Relaxed structures from a DFT study of the aqueous equilibrium [TaOCl(OH)3(H2O)]⁻ ⇌ [TaOCl(OH)4]²⁻ + H⁺

They can include metastable forms and fragments. Learned potentials proposed many of the starting structures.

A dissolved species (1 Cl, 4 H, 5 O and 1 Ta atoms, charge -2, singlet), relaxed in B3LYP-D4 in a continuum of water:
11
pbc="F F F"
Ta -0.645 -0.052 -0.133
Cl 2.119 0.17 0.432
O -0.198 1.494 -1.367
O 0.068 -1.323 -1.543
O -0.483 -1.549 1.226
O -2.385 -0.193 -0.49
O -0.744 1.266 1.405
H 0.727 1.778 -1.356
H 1.031 -1.428 -1.556
H 0.403 -1.681 1.594
H 0.107 1.519 1.789

A dissolved species (1 Cl, 4 H, 5 O and 1 Ta atoms, charge -2, singlet), relaxed in B3LYP-D4 in a continuum of water:
11
pbc="F F F"
Ta 0.517 -0.264 0.159
Cl -1.616 1.36 -0.849
O 1.158 1.53 0.798
O -0.56 -0.292 1.899
O 1.925 -1.266 0.604
O -0.734 -1.709 -0.487
O 1.122 0.112 -1.74
H 0.533 2.263 0.698
H -1.234 -0.985 1.946
H -1.601 -1.4 -0.786
H 0.492 0.651 -2.241

A dissolved species with 12 outer waters (1 Cl, 28 H, 17 O and 1 Ta atoms, charge -2, singlet), relaxed in B3LYP-D4 in a continuum of water:
47
pbc="F F F"
Ta 0.258 0.289 -1.259
Cl 3.057 -0.181 -0.58
O 1.183 1.593 -2.489
O 0.589 -1.201 -2.563
O 0.011 -1.108 0.194
O -1.432 0.619 -1.715
O 0.408 1.66 0.227
H 2.147 1.664 -2.43
H 1.297 -1.856 -2.417
H 0.655 -1.179 0.934
H 1.249 1.891 0.674
O -1.149 1.26 2.39
H -0.616 1.392 1.557
H -1.647 0.429 2.226
O -2.323 -1.157 1.479
H -1.447 -1.205 0.999
H -2.335 -1.925 2.068
O -2.72 3.492 2.123
H -2.539 4.078 2.874
H -2.196 2.673 2.307
O 0.345 1.348 -5.077
H 0.661 1.436 -4.143
H 0.047 0.428 -5.139
O 1.945 -1.408 2.18
H 2.566 -1.06 1.511
H 1.763 -0.648 2.778
O -3.35 -1.271 -1.196
H -2.734 -0.535 -1.434
H -3.184 -1.381 -0.237
O -0.02 -3.764 -0.438
H -0.033 -2.817 -0.147
H -0.6 -3.734 -1.229
O 2.471 -3.216 -1.616
H 2.787 -2.443 -1.11
H 1.651 -3.506 -1.151
O 1.241 0.829 3.655
H 0.313 0.983 3.343
H 1.228 0.916 4.619
O -1.581 -2.933 -2.672
H -0.833 -2.288 -2.72
H -2.268 -2.449 -2.161
O -1.026 4.002 -0.126
H -1.652 3.932 0.626
H -0.486 3.181 -0.051
O 2.79 2.112 1.702
H 2.359 1.676 2.471
H 3.149 1.381 1.164

A dissolved species with 12 outer waters (1 Cl, 28 H, 17 O and 1 Ta atoms, charge -2, singlet), relaxed in B3LYP-D4 in a continuum of water:
47
pbc="F F F"
Ta -0.178 0.222 -0.096
Cl 2.826 0.476 0.538
O 0.395 1.567 -1.482
O 0.565 -1.216 -1.302
O -0.008 -1.172 1.358
O -1.936 0.109 -0.471
O -0.225 1.654 1.261
H 0.937 1.264 -2.233
H 1.307 -1.774 -0.978
H -0.035 -0.833 2.274
H 0.511 2.286 1.419
O 1.944 3.444 1.406
H 2.477 2.681 1.107
H 1.567 3.822 0.572
O -3.11 -2.297 -1.043
H -2.763 -1.393 -0.843
H -2.444 -2.655 -1.673
O 0.663 4.197 -0.913
H -0.243 4.422 -0.599
H 0.583 3.245 -1.183
O -0.091 0.437 3.789
H -0.254 0.989 2.992
H 0.89 0.427 3.86
O -1.929 4.642 0.021
H -2.453 3.826 -0.184
H -2.39 5.356 -0.444
O 1.728 -0.078 -3.488
H 1.133 -0.163 -4.248
H 1.292 -0.598 -2.766
O -3.388 2.387 -0.553
H -2.861 1.544 -0.511
H -4.095 2.271 0.1
O -0.904 -3.175 -2.558
H -0.658 -3.933 -1.982
H -0.384 -2.427 -2.174
O -1.576 -3.364 1.079
H -2.221 -3.043 0.408
H -0.983 -2.578 1.22
O 2.702 0.341 3.69
H 2.789 0.383 2.709
H 3.125 1.154 4.007
O -0.199 -5.041 -0.569
H -0.649 -5.899 -0.558
H -0.687 -4.485 0.095
O 2.773 -2.569 -0.235
H 3.018 -1.676 0.09
H 3.439 -2.777 -0.908
